Relaxed structures from a DFT study of SiMe3(NMe2) adsorbed on amorphous Si2N2O with 1.7 NH2, 3.4 OH and 3.4 NH per nm²

They can include metastable forms and reference structures, such as a clean host or a free molecule. Learned potentials proposed many of the starting structures, and made any amorphous part.

A slab (C5H39N39O18Si36), relaxed in r2SCAN+rVV10 with the first 43 atoms held:
137
Lattice="10.922 0 0 0.0679 10.7905 0 0 0 33" pbc="T T F"
H 0.708 9.594 5
H 10.115 7.177 5.79
N 0.896 10.101 5.853
H 7.609 5.787 5.981
H 4.85 7.588 6.139
H 3.106 3.447 6.18
H 0.412 4.178 6.151
H 6.426 8.573 6.28
H 3.903 5.499 6.486
H 7.761 3.693 6.649
O 9.733 1.228 6.785
H 4.053 0.94 6.923
N 7.094 8.241 6.956
Si 10.594 10.637 6.956
N 2.712 3.195 7.079
Si 4.576 6.609 7.206
Si 7.427 6.565 7.23
Si 10.137 7.73 7.165
N 9.49 9.339 7.226
N 7.232 0.273 7.261
Si 1.631 9.395 7.302
H 3.095 9.39 7.338
N 7.762 3.068 7.436
Si 1.142 3.917 7.402
H 6.286 0.528 7.525
Si 8.35 1.5 7.583
N 0.922 7.84 7.628
Si 3.59 1.934 7.909
Si 7.85 9.495 7.861
N 6.018 6.035 8.082
N 8.939 6.819 8.06
N 0.775 10.541 8.269
N 3.588 7.161 8.469
O 0.424 2.97 8.571
N 1.164 5.246 8.554
Si 1.85 6.815 8.665
O 4.874 2.335 8.835
O 2.588 1.441 9.069
Si 8.107 3.356 9.133
N 8.503 1.684 9.304
N 9.365 4.446 9.44
Si 9.002 6.091 9.548
Si 0.161 4.258 9.594
Si 1.459 0.44 9.607
N 7.651 9.659 9.612
Si 6.164 5.468 9.731
N 6.686 3.829 9.955
Si 3.835 7.177 10.186
Si 7.764 0.538 10.255
Si 5.567 2.565 10.29
O 10.34 6.604 10.287
N 2.104 7.255 10.347
O 2.454 10.038 10.27
N 7.523 6.313 10.393
O 4.797 5.893 10.501
N 0.431 1.041 10.881
N 6.265 1.107 10.973
O 4.388 8.382 11.131
Si 1.809 8.782 11.062
N 0.138 9.108 11.058
O 4.592 3.358 11.296
N 0.424 4.018 11.321
Si 7.959 9.213 11.324
Si 10.429 7.642 11.543
N 8.799 10.732 11.534
Si 10.466 10.61 11.67
Si 0.829 2.414 11.866
Si 8.008 6.426 12.036
N 8.834 7.922 11.969
N 2.448 2.224 12.331
N 6.641 9.337 12.43
Si 5.929 0.179 12.462
Si 3.676 3.369 12.599
Si 10.745 5.074 12.705
N 8.987 5.155 12.739
N 0.363 6.744 12.701
N 2.308 8.679 12.715
Si 3.987 8.97 12.655
N 4.315 10.678 12.774
O 3.183 4.82 13.103
O 10.896 2.139 13.261
N 6.904 6.475 13.321
O 10.732 10.453 13.295
Si 3.241 1.125 13.422
O 6.602 1.019 13.705
Si 6.451 8.121 13.741
O 6.735 3.748 13.801
Si 1.373 7.674 13.771
N 4.36 2.423 13.887
N 4.763 8.17 13.928
Si 7.71 5.045 13.964
N 0.612 4.565 14.145
Si 0.325 0.862 14.221
H 4.241 7.39 14.321
Si 6.019 2.392 14.355
N 2.007 0.681 14.525
H 0.325 3.683 14.539
Si 2.246 5.006 14.458
H 10.759 9.058 14.556
N 2.345 6.675 14.784
O 0.514 8.47 14.915
O 7.286 8.607 15.045
H 2.283 10.759 15.216
H 3.352 3.38 15.43
H 9.518 0.833 15.603
O 10.474 0.941 15.644
N 8.213 5.09 15.584
O 2.831 4.15 15.712
H 9.009 5.67 15.812
H 2.135 6.891 15.752
H 4.882 10.215 15.846
H 6.901 8.367 15.932
N 6.365 2.32 16.028
H 8.257 4.204 16.07
H 6.201 1.446 16.505
H 5.739 6.122 16.495
H 6.072 3.091 16.612
H 4.398 7.268 16.59
H 3.496 9.456 16.621
C 4.356 10.108 16.799
H 3.904 0.293 17.11
C 5.242 6.854 17.14
N 6.185 7.915 17.501
H 7.748 6.537 17.686
H 7.566 10.664 17.66
H 4.856 6.32 18.021
Si 5.472 9.4 18.119
C 7.315 7.365 18.251
H 8.086 8.123 18.389
C 6.878 10.568 18.504
H 6.427 0.773 18.745
H 7.017 6.982 19.239
H 7.457 10.235 19.367
H 3.64 8.396 19.467
C 4.473 9.073 19.667
H 4.052 10.001 20.062
H 5.085 8.628 20.455

A slab (C5H39N39O18Si36), relaxed in r2SCAN+rVV10 with the first 43 atoms held:
137
Lattice="10.922 0 0 0.0679 10.7905 0 0 0 33" pbc="T T F"
H 0.708 9.594 5
H 10.115 7.177 5.79
N 0.896 10.101 5.853
H 7.609 5.787 5.981
H 4.85 7.588 6.139
H 3.106 3.447 6.18
H 0.412 4.178 6.151
H 6.426 8.573 6.28
H 3.903 5.499 6.486
H 7.761 3.693 6.649
O 9.733 1.228 6.785
H 4.053 0.94 6.923
N 7.094 8.241 6.956
Si 10.594 10.637 6.956
N 2.712 3.195 7.079
Si 4.576 6.609 7.206
Si 7.427 6.565 7.23
Si 10.137 7.73 7.165
N 9.49 9.339 7.226
N 7.232 0.273 7.261
Si 1.631 9.395 7.302
H 3.095 9.39 7.338
N 7.762 3.068 7.436
Si 1.142 3.917 7.402
H 6.286 0.528 7.525
Si 8.35 1.5 7.583
N 0.922 7.84 7.628
Si 3.59 1.934 7.909
Si 7.85 9.495 7.861
N 6.018 6.035 8.082
N 8.939 6.819 8.06
N 0.775 10.541 8.269
N 3.588 7.161 8.469
O 0.424 2.97 8.571
N 1.164 5.246 8.554
Si 1.85 6.815 8.665
O 4.874 2.335 8.835
O 2.588 1.441 9.069
Si 8.107 3.356 9.133
N 8.503 1.684 9.304
N 9.365 4.446 9.44
Si 9.002 6.091 9.548
Si 0.161 4.258 9.594
Si 1.457 0.441 9.607
N 7.652 9.656 9.614
Si 6.162 5.467 9.73
N 6.686 3.828 9.955
Si 3.833 7.18 10.187
Si 7.763 0.536 10.254
Si 5.567 2.563 10.29
O 10.336 6.607 10.291
N 2.102 7.26 10.346
O 2.449 10.038 10.269
N 7.523 6.31 10.39
O 4.797 5.895 10.501
N 0.429 1.044 10.881
N 6.264 1.105 10.969
O 4.388 8.385 11.13
Si 1.804 8.786 11.067
N 0.132 9.11 11.072
O 4.599 3.355 11.304
N 0.429 4.019 11.319
Si 7.96 9.213 11.328
N 8.797 10.732 11.535
Si 10.429 7.639 11.553
Si 10.464 10.617 11.674
Si 0.836 2.417 11.864
Si 8.008 6.416 12.03
N 8.83 7.917 11.976
N 2.452 2.218 12.331
N 6.64 9.34 12.435
Si 5.928 0.186 12.464
Si 3.678 3.366 12.604
Si 3.979 8.979 12.649
Si 10.758 5.073 12.706
N 8.992 5.153 12.747
N 0.373 6.74 12.7
N 2.302 8.695 12.718
N 4.315 10.684 12.776
O 3.178 4.812 13.101
O 10.898 2.159 13.258
N 6.889 6.455 13.3
O 10.72 10.485 13.303
Si 3.241 1.126 13.431
O 6.61 1.034 13.696
Si 6.441 8.095 13.712
Si 1.375 7.676 13.783
N 4.36 2.424 13.897
O 6.731 3.764 13.892
N 4.766 8.181 13.92
Si 7.727 5.05 13.976
Si 0.322 0.892 14.23
N 0.615 4.578 14.153
H 4.244 7.406 14.324
Si 6.013 2.382 14.387
H 10.794 9.133 14.443
N 2.002 0.695 14.535
H 0.347 3.689 14.543
Si 2.253 5.032 14.467
N 2.347 6.687 14.771
O 0.46 8.49 14.867
O 7.282 8.521 15.054
H 2.201 0.011 15.257
H 3.362 3.383 15.394
H 7.807 7.814 15.443
H 9.525 0.902 15.641
N 8.313 5.226 15.562
O 10.484 0.986 15.655
O 2.845 4.149 15.701
H 9.279 5.509 15.666
H 2.566 7.039 15.715
H 4.291 9.822 15.757
N 6.335 2.25 16.06
H 8.084 4.51 16.238
H 6.196 1.34 16.477
H 5.974 2.962 16.68
H 4.625 5.946 16.66
H 5.354 7.562 16.687
C 4.424 10.122 16.8
H 4.118 0.395 16.901
H 1.081 9.379 16.998
H 5.487 9.986 17.02
C 4.724 6.868 17.246
N 3.405 7.45 17.48
H 2.479 5.576 17.713
C 1.582 9.704 17.914
H 1.461 0.005 17.955
Si 3.354 9.133 17.974
C 2.555 6.533 18.237
H 5.242 6.609 18.183
H 1.551 6.947 18.337
H 1.006 9.324 18.761
H 2.949 6.329 19.245
C 4.031 9.351 19.709
H 5.068 9.013 19.78
H 4.009 10.403 20.005
H 3.446 8.794 20.444

A slab (C5H39N39O18Si36), relaxed in r2SCAN+rVV10 with the first 43 atoms held:
137
Lattice="10.922 0 0 0.0679 10.7905 0 0 0 33" pbc="T T F"
H 0.708 9.594 5
H 10.115 7.177 5.79
N 0.896 10.101 5.853
H 7.609 5.787 5.981
H 4.85 7.588 6.139
H 3.106 3.447 6.18
H 0.412 4.178 6.151
H 6.426 8.573 6.28
H 3.903 5.499 6.486
H 7.761 3.693 6.649
O 9.733 1.228 6.785
H 4.053 0.94 6.923
N 7.094 8.241 6.956
Si 10.594 10.637 6.956
N 2.712 3.195 7.079
Si 4.576 6.609 7.206
Si 7.427 6.565 7.23
Si 10.137 7.73 7.165
N 9.49 9.339 7.226
N 7.232 0.273 7.261
Si 1.631 9.395 7.302
H 3.095 9.39 7.338
N 7.762 3.068 7.436
Si 1.142 3.917 7.402
H 6.286 0.528 7.525
Si 8.35 1.5 7.583
N 0.922 7.84 7.628
Si 3.59 1.934 7.909
Si 7.85 9.495 7.861
N 6.018 6.035 8.082
N 8.939 6.819 8.06
N 0.775 10.541 8.269
N 3.588 7.161 8.469
O 0.424 2.97 8.571
N 1.164 5.246 8.554
Si 1.85 6.815 8.665
O 4.874 2.335 8.835
O 2.588 1.441 9.069
Si 8.107 3.356 9.133
N 8.503 1.684 9.304
N 9.365 4.446 9.44
Si 9.002 6.091 9.548
Si 0.161 4.258 9.594
Si 1.459 0.439 9.607
N 7.652 9.66 9.611
Si 6.164 5.467 9.73
N 6.686 3.828 9.955
Si 3.834 7.173 10.187
Si 7.766 0.538 10.255
Si 5.568 2.564 10.289
O 10.34 6.603 10.289
N 2.104 7.254 10.348
O 2.455 10.037 10.271
N 7.522 6.313 10.391
O 4.796 5.888 10.499
N 0.43 1.039 10.882
N 6.266 1.108 10.97
O 4.389 8.371 11.14
Si 1.81 8.78 11.065
N 0.139 9.106 11.059
O 4.59 3.354 11.296
N 0.419 4.014 11.323
Si 7.959 9.213 11.321
Si 10.428 7.641 11.545
N 8.8 10.731 11.534
Si 10.467 10.608 11.672
Si 0.827 2.411 11.869
Si 8.002 6.428 12.035
N 8.832 7.923 11.967
N 2.446 2.216 12.334
N 6.636 9.338 12.418
Si 5.93 0.181 12.458
Si 3.674 3.362 12.598
Si 10.735 5.074 12.704
N 8.978 5.158 12.742
N 0.362 6.743 12.702
N 2.311 8.676 12.719
Si 3.989 8.97 12.66
N 4.316 10.678 12.772
O 3.171 4.809 13.1
O 10.901 2.132 13.267
N 6.894 6.482 13.315
O 10.735 10.447 13.295
Si 3.242 1.119 13.424
O 6.606 1.024 13.698
Si 6.457 8.131 13.737
O 6.729 3.754 13.802
Si 1.377 7.667 13.774
N 4.359 2.42 13.888
N 4.769 8.189 13.95
Si 7.7 5.056 13.971
N 0.594 4.566 14.145
Si 0.331 0.853 14.224
H 4.254 7.396 14.328
Si 6.019 2.394 14.352
N 2.014 0.662 14.53
H 0.308 3.684 14.54
Si 2.231 4.995 14.453
H 10.764 9.049 14.559
N 2.356 6.661 14.771
O 0.52 8.464 14.92
O 7.331 8.614 15.011
H 2.277 10.712 15.196
H 3.346 3.367 15.418
H 9.518 0.846 15.591
O 10.475 0.929 15.645
N 8.19 5.111 15.592
O 2.788 4.112 15.701
H 2.225 6.907 15.745
H 8.972 5.703 15.835
H 6.943 8.548 15.925
N 6.364 2.32 16.026
H 8.221 4.233 16.09
H 5.359 6.162 16.206
H 3.96 9.099 16.178
H 6.231 1.435 16.492
H 6.033 3.074 16.613
C 3.76 8.959 17.244
H 4.063 5.695 17.305
C 5.055 6.149 17.255
H 2.769 8.508 17.348
H 7.65 10.393 17.379
H 8.699 8.207 17.528
N 6.633 8.575 17.647
H 3.708 9.936 17.73
H 5.906 10.541 17.666
H 5.745 5.487 17.785
H 7.705 6.77 17.769
C 6.805 9.991 17.948
C 7.819 7.817 18.05
Si 5.062 7.856 18.003
H 6.999 10.178 19.014
H 8.007 7.881 19.131
C 4.791 7.735 19.852
H 3.824 7.277 20.072
H 5.558 7.123 20.332
H 4.802 8.719 20.326

A slab (C5H39N39O18Si36), relaxed in r2SCAN+rVV10 with the first 43 atoms held:
137
Lattice="10.922 0 0 0.0679 10.7905 0 0 0 33" pbc="T T F"
H 0.708 9.594 5
H 10.115 7.177 5.79
N 0.896 10.101 5.853
H 7.609 5.787 5.981
H 4.85 7.588 6.139
H 3.106 3.447 6.18
H 0.412 4.178 6.151
H 6.426 8.573 6.28
H 3.903 5.499 6.486
H 7.761 3.693 6.649
O 9.733 1.228 6.785
H 4.053 0.94 6.923
N 7.094 8.241 6.956
Si 10.594 10.637 6.956
N 2.712 3.195 7.079
Si 4.576 6.609 7.206
Si 7.427 6.565 7.23
Si 10.137 7.73 7.165
N 9.49 9.339 7.226
N 7.232 0.273 7.261
Si 1.631 9.395 7.302
H 3.095 9.39 7.338
N 7.762 3.068 7.436
Si 1.142 3.917 7.402
H 6.286 0.528 7.525
Si 8.35 1.5 7.583
N 0.922 7.84 7.628
Si 3.59 1.934 7.909
Si 7.85 9.495 7.861
N 6.018 6.035 8.082
N 8.939 6.819 8.06
N 0.775 10.541 8.269
N 3.588 7.161 8.469
O 0.424 2.97 8.571
N 1.164 5.246 8.554
Si 1.85 6.815 8.665
O 4.874 2.335 8.835
O 2.588 1.441 9.069
Si 8.107 3.356 9.133
N 8.503 1.684 9.304
N 9.365 4.446 9.44
Si 9.002 6.091 9.548
Si 0.161 4.258 9.594
Si 1.457 0.442 9.607
N 7.652 9.655 9.614
Si 6.161 5.466 9.729
N 6.686 3.828 9.954
Si 3.834 7.18 10.186
Si 7.764 0.535 10.253
Si 5.567 2.564 10.29
O 10.336 6.607 10.29
N 2.103 7.259 10.346
O 2.448 10.037 10.267
N 7.523 6.308 10.388
O 4.796 5.894 10.499
N 0.431 1.043 10.886
N 6.265 1.106 10.965
O 4.392 8.384 11.129
Si 1.803 8.784 11.065
N 0.131 9.108 11.071
O 4.603 3.361 11.306
N 0.424 4.017 11.323
Si 7.958 9.211 11.329
N 8.796 10.73 11.534
Si 10.424 7.639 11.552
Si 10.463 10.615 11.676
Si 0.836 2.416 11.869
Si 8 6.41 12.031
N 8.824 7.912 11.976
N 2.455 2.228 12.33
N 6.639 9.342 12.437
Si 5.931 0.19 12.46
Si 3.68 3.377 12.607
Si 3.984 8.985 12.647
Si 10.754 5.073 12.708
N 0.369 6.74 12.697
N 2.307 8.693 12.714
N 8.987 5.151 12.755
N 4.318 10.691 12.766
O 3.177 4.821 13.108
O 10.912 2.153 13.271
N 6.871 6.446 13.291
O 10.719 10.479 13.303
Si 3.248 1.132 13.423
O 6.613 1.044 13.688
Si 6.441 8.093 13.714
Si 1.377 7.675 13.774
N 4.363 2.431 13.894
N 4.766 8.198 13.928
O 6.747 3.769 13.984
Si 7.731 5.066 13.996
Si 0.334 0.876 14.233
N 0.61 4.583 14.161
H 4.226 7.443 14.347
Si 6.008 2.373 14.412
N 2.017 0.672 14.524
H 0.356 3.68 14.53
Si 2.251 5.037 14.473
H 10.778 9.111 14.455
N 2.352 6.696 14.774
O 0.469 8.485 14.867
O 7.311 8.493 15.042
H 2.284 10.729 15.195
H 3.362 3.392 15.409
H 7.823 7.76 15.408
N 8.376 5.335 15.55
H 9.378 5.479 15.597
H 9.549 0.875 15.659
O 10.508 0.958 15.666
O 2.835 4.153 15.71
H 2.387 7.031 15.752
N 6.273 2.158 16.083
H 4.416 9.567 16.063
H 4.91 6.276 16.17
H 8.065 4.764 16.323
H 6.088 1.24 16.463
H 5.953 2.866 16.727
C 4.698 9.546 17.118
C 5.184 6.493 17.205
H 6.251 6.729 17.228
H 5.787 9.64 17.151
H 0.643 8.566 17.374
H 1.996 9.682 17.486
H 0.995 6.19 17.61
N 2.512 7.642 17.622
H 4.261 10.405 17.634
H 5.029 5.58 17.784
H 2.614 5.552 17.879
Si 4.217 7.927 17.919
C 1.594 8.748 17.879
C 1.951 6.386 18.11
H 1.398 8.885 18.954
H 1.761 6.403 19.194
C 4.581 8.031 19.755
H 5.644 8.212 19.933
H 4.027 8.846 20.227
H 4.316 7.105 20.272
